Relaxed structures from a DFT study of 4H-SiC (P63mc) with Ga on 6.25% of the Si sites (3.0×10²¹ cm⁻³); periodic array of neutral dopants, site beside 4 C (hexagonal), at the undoped r2SCAN lattice

They can include metastable forms, forms that only their symmetry keeps from distorting, and reference structures, such as a clean host or a free molecule. Many lattices were held, and may come from another functional.

A doped cell (GaSi15C16), relaxed in r2SCAN on the undoped crystal's lattice:
{"group": "P3m1", "cell": {"a": 6.156, "c": 10.077}, "sites": [["C", "1a", 0, 0, 0.1987], ["C", "1a", 0, 0, 0.6876], ["C", "1b", "1/3", "2/3", 0.9369], ["C", "1c", "2/3", "1/3", 0.4378], ["C", "3d", 0.0003, 0.5001, 0.1875], ["C", "3d", 0.0007, 0.5003, 0.6857], ["C", "3d", 0.1674, 0.3348, 0.4391], ["C", "3d", 0.3493, 0.1746, 0.9333], ["Ga", "1a", 0, 0, 0.004], ["Si", "1a", 0, 0, 0.4996], ["Si", "1b", "1/3", "2/3", 0.7489], ["Si", "1c", "2/3", "1/3", 0.25], ["Si", "3d", 0.0006, 0.5003, 0.4997], ["Si", "3d", 0.1664, 0.3329, 0.252], ["Si", "3d", 0.3358, 0.1679, 0.7491], ["Si", "3d", 0.5, 0, 0.0005]]}

A doped cell (GaSi15C16, net moment 0.1 μB), relaxed in r2SCAN on the undoped crystal's lattice:
{"group": "P3m1", "cell": {"a": 6.156, "c": 10.077}, "sites": [["C", "1a", 0, 0, 0.1874], ["C", "1a", 0, 0, 0.687], ["C", "1b", "1/3", "2/3", 0.9347], ["C", "1c", "2/3", "1/3", 0.4485], ["C", "3d", 0.0012, 0.5006, 0.6884], ["C", "3d", 0.016, 0.508, 0.1827], ["C", "3d", 0.1668, 0.3337, 0.4381], ["C", "3d", 0.333, 0.1665, 0.9378], ["Ga", "1c", "2/3", "1/3", 0.2527], ["Si", "1a", 0, 0, 0.0002], ["Si", "1a", 0, 0, 0.4996], ["Si", "1b", "1/3", "2/3", 0.7497], ["Si", "3d", 0.002, 0.501, 0.9989], ["Si", "3d", 0.1672, 0.3343, 0.2503], ["Si", "3d", 0.3332, 0.1666, 0.7499], ["Si", "3d", 0.5003, 0.0005, 0.5015]]}
